Relaxed structures from a DFT study of one Fe atom on free-standing monolayer 1T-ZrS2 with two S vacancies, one in each face and as close as they can be

They can include metastable forms and reference structures, such as a clean host or a free molecule. Learned potentials proposed many of the starting structures, and made any amorphous part.

A slab (FeS30Zr16), relaxed in r2SCAN+rVV10:
47
Lattice="14.7135 0 0 -7.3568 12.7423 0 0 0 17" pbc="T T F"
S -4.563 12.235 6.776
S 4.695 2.705 6.993
S 2.754 5.819 7.011
S -2.754 9.015 7.008
S 8.306 8.962 6.963
S -0.901 12.269 6.98
S 0.785 2.568 7.118
S 8.331 2.678 7.144
S -0.959 5.814 7.085
S 10.108 5.821 7.059
S 6.445 5.854 7.082
S 0.897 9.038 7.052
S 4.543 9.117 7.121
S 11.977 2.638 7.193
S 2.8 12.22 7.179
Zr 2.819 1.59 8.241
Zr -6.17 11.073 8.324
Zr -2.785 11.184 8.423
Zr 6.421 1.62 8.503
Zr 0.955 4.819 8.495
Zr 4.618 4.808 8.549
Zr 2.7 7.889 8.479
Zr -4.593 7.992 8.464
Zr -0.955 7.989 8.46
Zr 6.451 8.011 8.451
Zr 0.767 11.165 8.478
Zr 10.058 1.611 8.64
Zr 8.266 4.822 8.599
Zr -2.829 4.903 8.567
Zr -1.003 1.876 8.7
Zr 4.286 11.01 8.758
S 6.536 10.337 9.692
S 4.585 0.585 9.936
S 2.74 3.61 9.865
S 0.886 6.893 9.935
S 4.599 6.943 9.93
S -0.988 10.098 9.934
S 8.231 0.508 9.996
S 12.061 0.486 9.963
S 6.413 3.732 10
S 10.098 3.752 10.041
S -2.761 6.958 9.984
S 8.243 6.982 9.952
S -4.597 10.102 10.007
S -0.903 3.794 10.107
S 2.602 10.003 10.098
Fe -4.822 12.387 10.224

A slab (FeS30Zr16, net moment 2 μB), relaxed in r2SCAN+rVV10:
47
Lattice="14.7135 0 0 -7.3568 12.7423 0 0 0 17" pbc="T T F"
S 0.89 2.591 6.996
S 11.866 2.64 6.952
S 4.673 2.701 6.959
S -0.937 5.823 6.957
S 2.786 5.845 7.001
S 10.061 5.811 6.977
S -2.785 9.023 6.957
S 0.931 9.035 6.99
S 8.218 8.96 6.952
S -4.671 12.221 6.997
S -0.904 12.237 7
S 8.268 2.653 7.064
S 6.43 5.838 7.064
S 4.596 9.104 7.109
S 2.823 12.174 7.109
Zr 2.923 1.691 8.256
Zr -1.013 1.816 8.39
Zr 0.915 4.806 8.403
Zr 11.904 4.839 8.428
Zr 10.141 7.893 8.427
Zr -0.941 7.954 8.378
Zr -6.293 10.96 8.392
Zr -2.739 11.135 8.402
Zr 6.503 1.591 8.53
Zr 10.124 1.603 8.489
Zr 4.627 4.84 8.53
Zr 8.275 4.78 8.53
Zr 2.72 7.926 8.454
Zr 6.448 7.969 8.489
Zr 0.865 11.138 8.454
Zr 4.424 11.051 8.702
S 4.511 0.537 9.837
S 2.719 3.643 9.837
Fe 6.574 12.293 9.818
S -0.91 3.719 9.9
S 10.134 3.733 9.928
S -2.74 6.915 9.898
S 0.878 6.882 9.868
S 8.298 6.914 9.928
S -4.592 10.098 9.901
S -0.96 10.065 9.868
S 8.256 0.499 9.954
S 11.973 0.61 9.982
S 6.429 3.714 9.96
S 4.558 6.904 9.955
S 2.669 10.038 10.048
S 6.512 10.067 9.983

A slab (FeS30Zr16, net moment 2 μB), relaxed in r2SCAN+rVV10:
47
Lattice="14.7135 0 0 -7.3568 12.7423 0 0 0 17" pbc="T T F"
S -2.757 9.04 6.79
S -0.868 12.255 6.794
S 4.559 2.663 6.888
S 8.349 2.7 6.857
S 6.399 5.869 6.904
S 10.102 5.852 6.857
S 0.936 9.076 6.873
S 8.24 9.119 6.9
S -4.643 12.246 6.926
S -0.849 5.81 7.015
S 2.651 5.849 6.999
S 4.62 9.156 6.975
S 2.905 12.262 7.024
S 12.126 2.629 7.093
Zr -2.657 11.121 8.218
Zr 6.532 1.627 8.293
Zr -4.575 7.949 8.305
Zr 2.766 8.028 8.346
Zr 6.439 7.964 8.345
Zr -0.951 8.082 8.301
Zr 0.896 11.188 8.304
Zr 3.072 1.477 8.439
Zr 10.017 1.66 8.406
Zr 4.59 4.819 8.369
Zr 8.275 4.824 8.372
Zr -2.819 4.962 8.412
Zr -6.234 11.012 8.494
Zr 4.409 11.049 8.615
Zr 0.899 5.158 8.683
Zr 13.418 1.938 9.013
S 0.791 0.673 9.532
S 2.649 3.629 9.707
S 4.708 0.487 9.846
S 8.246 0.55 9.816
S 6.426 3.722 9.785
S 10.087 3.771 9.846
S 4.599 6.905 9.812
S 8.297 6.926 9.784
S -2.767 7.04 9.83
S -0.907 10.146 9.77
S 6.507 9.996 9.931
S -4.495 10.097 9.863
S 0.9 7.152 9.975
S 2.654 10.091 9.958
S -0.972 4.024 10.138
Fe 6.395 12.159 10.085
S 11.823 0.532 10.21

A slab (FeS30Zr16), relaxed in r2SCAN+rVV10:
47
Lattice="14.7135 0 0 -7.3568 12.7423 0 0 0 17" pbc="T T F"
Fe 6.407 10.341 6.775
S 11.887 2.649 6.895
S 4.759 2.72 6.903
S 0.913 2.509 7.035
S -0.934 5.842 6.958
S 2.81 5.84 7.005
S 10.077 5.84 7.014
S 0.927 9.023 7
S 8.273 9.002 6.987
S -2.802 9.065 7.045
S 8.311 2.648 7.066
S 6.472 5.874 7.065
S 4.566 9.036 7.065
S 2.87 12.145 7.136
S -0.946 12.202 7.071
S -4.856 12.22 7.309
Zr 3.044 1.764 8.241
Zr 13.599 1.775 8.3
Zr 0.941 4.808 8.358
Zr 11.891 4.872 8.434
Zr -0.945 7.965 8.401
Zr 0.893 11.116 8.448
Zr 6.539 1.577 8.521
Zr 10.072 1.552 8.51
Zr 8.281 4.793 8.538
Zr 4.67 4.891 8.523
Zr 10.093 7.945 8.532
Zr 2.754 7.963 8.499
Zr -2.801 11.131 8.546
Zr 6.432 7.976 8.577
Zr 8.217 10.846 8.676
Zr 4.579 11.065 8.76
S -0.907 3.659 9.806
S 2.739 3.656 9.82
S 4.555 0.595 9.878
S 12.106 0.576 9.885
S 6.446 3.713 9.947
S 10.167 3.709 9.915
S 0.881 6.836 9.855
S -2.73 6.871 9.939
S -0.927 10.057 9.916
S 8.304 0.494 9.988
S 4.547 6.885 10.021
S 8.293 6.861 9.992
S -4.548 10 10.035
S 2.674 10 10.008
S 6.406 10.04 10.225

A slab (FeS30Zr16), relaxed in r2SCAN+rVV10:
47
Lattice="14.7135 0 0 -7.3568 12.7423 0 0 0 17" pbc="T T F"
S 0.95 2.756 6.789
Fe 0.97 0.524 6.906
S 11.69 2.831 6.872
S 4.623 2.744 7.027
S 8.042 2.796 7.013
S 4.557 8.901 7.138
S 8.201 8.934 7.13
S -4.566 12.096 7.057
S -0.983 5.878 7.168
S 2.722 5.865 7.17
S 6.353 5.856 7.226
S 9.985 5.903 7.162
S -2.818 9.008 7.212
S 0.892 9.025 7.208
S -0.948 12.197 7.174
S 2.854 12.253 7.285
S 6.353 12.364 7.407
Zr -1.055 2.053 7.987
Zr 9.748 1.781 8.316
Zr 2.929 1.683 8.376
Zr 4.515 10.817 8.537
Zr 8.274 10.904 8.491
Zr 6.344 1.61 8.637
Zr 0.893 4.87 8.584
Zr 11.795 4.899 8.584
Zr -0.983 7.983 8.621
Zr 0.86 11.171 8.63
Zr 4.554 4.805 8.684
Zr 8.162 4.857 8.696
Zr 2.656 7.892 8.7
Zr 10.089 7.927 8.7
Zr -2.776 11.14 8.651
Zr 6.389 7.857 8.77
S -1.01 3.526 9.902
S 4.446 0.553 10.027
S 8.294 0.607 10.003
S 2.624 3.601 9.961
S 10.07 3.629 9.973
S 6.357 3.718 10.122
S 0.825 6.832 10.13
S -2.783 6.888 10.136
S -0.952 10.116 10.09
S 2.756 10.107 10.1
S 6.405 10.146 10.053
S -4.693 10.151 10.094
S 4.515 6.867 10.193
S 8.231 6.899 10.211
